Relaxed structures: Cu(111) on Ti-ended Ti2SC(0001) (211 MAX structure)

The metal film is strained to fit the substrate, and the learned potential PET-MAD placed it. DFT then relaxed the substrate's upper half and the film's two nearest planes, with the rest of the film rigid.

The interface (14 C, 48 Cu, 14 S and 28 Ti atoms), relaxed in r2SCAN+rVV10:
104
Lattice="1.5977 -8.302 0 7.9886 -2.7673 0 0 0 29.0921" pbc="T T F"
S 7.988 -10.147 5.5
S 3.195 -7.38 5.5
S 6.391 -7.38 5.5
S 1.597 -4.612 5.5
S 4.793 -4.612 5.5
S 7.988 -4.612 5.5
S 3.195 -1.845 5.5
Ti 6.39 -9.224 7.004
Ti 1.597 -6.457 7.004
Ti 4.792 -6.457 7.004
Ti 7.988 -6.457 7.004
Ti 3.194 -3.69 7.004
Ti 6.39 -3.69 7.004
Ti 1.597 -0.922 7.004
C 4.793 -8.302 8.258
C 7.988 -8.302 8.258
C 3.195 -5.535 8.258
C 6.391 -5.535 8.258
C 1.597 -2.767 8.258
C 4.793 -2.767 8.258
C 0 0 8.258
Ti 7.989 -10.147 9.351
Ti 3.195 -7.38 9.351
Ti 6.391 -7.38 9.351
Ti 1.598 -4.612 9.351
Ti 4.793 -4.612 9.351
Ti 7.989 -4.612 9.351
Ti 3.195 -1.845 9.351
S 3.194 -3.688 11.049
S 6.39 -9.227 11.051
S 1.598 -6.459 11.052
S 4.79 -6.461 11.05
S 7.987 -6.457 11.052
S 6.394 -3.692 11.051
S 1.596 -0.923 11.055
Ti 7.995 -10.15 12.739
Ti 3.194 -7.384 12.75
Ti 6.385 -7.386 12.737
Ti 1.595 -4.608 12.737
Ti 4.792 -4.615 12.732
Ti 3.193 -1.848 12.745
Ti 7.988 -4.612 12.751
C 4.792 -8.303 13.885
C 7.988 -8.305 13.866
C 3.196 -5.537 13.861
C 6.388 -5.535 13.864
C 1.598 -2.771 13.886
C 4.791 -2.772 13.859
C 7.988 -2.771 13.895
Ti 6.402 -9.235 14.938
Ti 7.974 -6.473 14.94
Ti 1.597 -6.439 14.945
Ti 3.207 -3.709 14.95
Ti 4.801 -6.441 14.95
Ti 6.362 -3.693 14.954
Ti 1.606 -0.93 14.959
Cu 7.92 -8.243 17.119
Cu 4.727 -4.559 17.134
Cu 6.331 -6.403 17.18
Cu 2.313 -4.992 17.179
Cu 5.536 -2.256 17.179
Cu 5.479 -8.634 17.253
Cu 1.489 -7.378 17.303
Cu 3.832 -6.856 17.273
Cu 7.173 -4.155 17.311
Cu 0.803 -3.143 17.284
Cu 3.158 -2.617 17.262
Cu 1.523 -0.842 17.451
Cu 6.863 -9.153 19.339
Cu 3.66 -5.451 19.346
Cu 4.473 -3.164 19.341
Cu 2.852 -7.755 19.442
Cu 5.255 -7.296 19.372
Cu 7.659 -6.854 19.35
Cu 1.261 -5.92 19.354
Cu 6.049 -5.016 19.358
Cu 2.085 -3.619 19.377
Cu 6.846 -2.712 19.393
Cu 0.467 -1.79 19.445
Cu 2.883 -1.307 19.43
Cu 8.194 -9.613 21.476
Cu 4.199 -8.23 21.476
Cu 6.596 -7.769 21.476
Cu 2.602 -6.385 21.476
Cu 4.998 -5.924 21.476
Cu 7.395 -5.462 21.476
Cu 1.004 -4.54 21.476
Cu 3.4 -4.079 21.476
Cu 5.797 -3.618 21.476
Cu 1.803 -2.234 21.476
Cu 4.199 -1.773 21.476
Cu 0.205 -0.389 21.476
Cu 5.531 -8.691 23.532
Cu 7.927 -8.23 23.532
Cu 1.536 -7.307 23.532
Cu 3.933 -6.846 23.532
Cu 6.33 -6.385 23.532
Cu 2.335 -5.001 23.532
Cu 4.732 -4.54 23.532
Cu 7.128 -4.079 23.532
Cu 0.738 -3.156 23.532
Cu 3.134 -2.695 23.532
Cu 5.531 -2.234 23.532
Cu 1.536 -0.85 23.532

The substrate's slab alone (14 C, 14 S and 28 Ti atoms), relaxed in r2SCAN+rVV10:
56
Lattice="1.5977 -8.302 0 7.9886 -2.7673 0 0 0 29.0921" pbc="T T F"
S 7.988 -10.147 5.5
S 3.195 -7.38 5.5
S 6.391 -7.38 5.5
S 1.597 -4.612 5.5
S 4.793 -4.612 5.5
S 7.988 -4.612 5.5
S 3.195 -1.845 5.5
Ti 6.39 -9.224 7.004
Ti 1.597 -6.457 7.004
Ti 4.792 -6.457 7.004
Ti 7.988 -6.457 7.004
Ti 3.194 -3.69 7.004
Ti 6.39 -3.69 7.004
Ti 1.597 -0.922 7.004
C 4.793 -8.302 8.258
C 7.988 -8.302 8.258
C 3.195 -5.535 8.258
C 6.391 -5.535 8.258
C 1.597 -2.767 8.258
C 4.793 -2.767 8.258
C 0 0 8.258
Ti 7.989 -10.147 9.351
Ti 3.195 -7.38 9.351
Ti 6.391 -7.38 9.351
Ti 1.598 -4.612 9.351
Ti 4.793 -4.612 9.351
Ti 7.989 -4.612 9.351
Ti 3.195 -1.845 9.351
S 6.391 -9.224 11.041
S 1.598 -6.457 11.041
S 4.793 -6.457 11.041
S 7.989 -6.457 11.041
S 3.195 -3.69 11.041
S 6.391 -3.69 11.041
S 1.598 -0.922 11.041
Ti 7.989 -10.147 12.718
Ti 3.196 -7.38 12.718
Ti 6.391 -7.38 12.718
Ti 1.598 -4.612 12.718
Ti 4.793 -4.612 12.718
Ti 7.989 -4.612 12.718
Ti 3.196 -1.845 12.718
C 4.793 -8.302 13.901
C 7.989 -8.302 13.901
C 3.195 -5.535 13.901
C 6.391 -5.535 13.901
C 1.598 -2.768 13.901
C 4.793 -2.768 13.901
C 0 0 13.901
Ti 6.39 -9.225 14.904
Ti 1.597 -6.458 14.904
Ti 4.793 -6.457 14.904
Ti 7.988 -6.457 14.904
Ti 3.195 -3.69 14.904
Ti 6.39 -3.69 14.904
Ti 1.597 -0.923 14.904

The strained film alone (48 Cu atoms), relaxed in r2SCAN+rVV10:
48
Lattice="1.5977 -8.302 0 7.9886 -2.7673 0 0 0 29.0921" pbc="T T F"
Cu 5.524 -8.687 17.135
Cu 7.921 -8.226 17.135
Cu 1.53 -7.303 17.135
Cu 3.926 -6.842 17.135
Cu 6.323 -6.381 17.135
Cu 2.329 -4.997 17.135
Cu 4.725 -4.536 17.135
Cu 7.122 -4.075 17.135
Cu 0.731 -3.152 17.135
Cu 3.128 -2.691 17.135
Cu 5.524 -2.23 17.135
Cu 1.53 -0.846 17.135
Cu 6.854 -9.148 19.224
Cu 2.86 -7.765 19.224
Cu 5.257 -7.303 19.224
Cu 7.653 -6.842 19.224
Cu 1.262 -5.92 19.224
Cu 3.659 -5.459 19.224
Cu 6.056 -4.997 19.224
Cu 2.061 -3.614 19.224
Cu 4.458 -3.152 19.224
Cu 6.854 -2.691 19.224
Cu 0.463 -1.769 19.224
Cu 2.86 -1.308 19.224
Cu 8.186 -9.61 21.314
Cu 4.192 -8.227 21.314
Cu 6.588 -7.765 21.314
Cu 2.594 -6.382 21.314
Cu 4.991 -5.921 21.314
Cu 7.387 -5.459 21.314
Cu 0.996 -4.537 21.314
Cu 3.393 -4.076 21.314
Cu 5.789 -3.614 21.314
Cu 1.795 -2.231 21.314
Cu 4.192 -1.77 21.314
Cu 0.197 -0.386 21.314
Cu 5.523 -8.688 23.369
Cu 7.92 -8.227 23.369
Cu 1.529 -7.304 23.369
Cu 3.925 -6.843 23.369
Cu 6.322 -6.382 23.369
Cu 2.328 -4.998 23.369
Cu 4.724 -4.537 23.369
Cu 7.121 -4.076 23.369
Cu 0.73 -3.153 23.369
Cu 3.127 -2.692 23.369
Cu 5.523 -2.231 23.369
Cu 1.529 -0.847 23.369
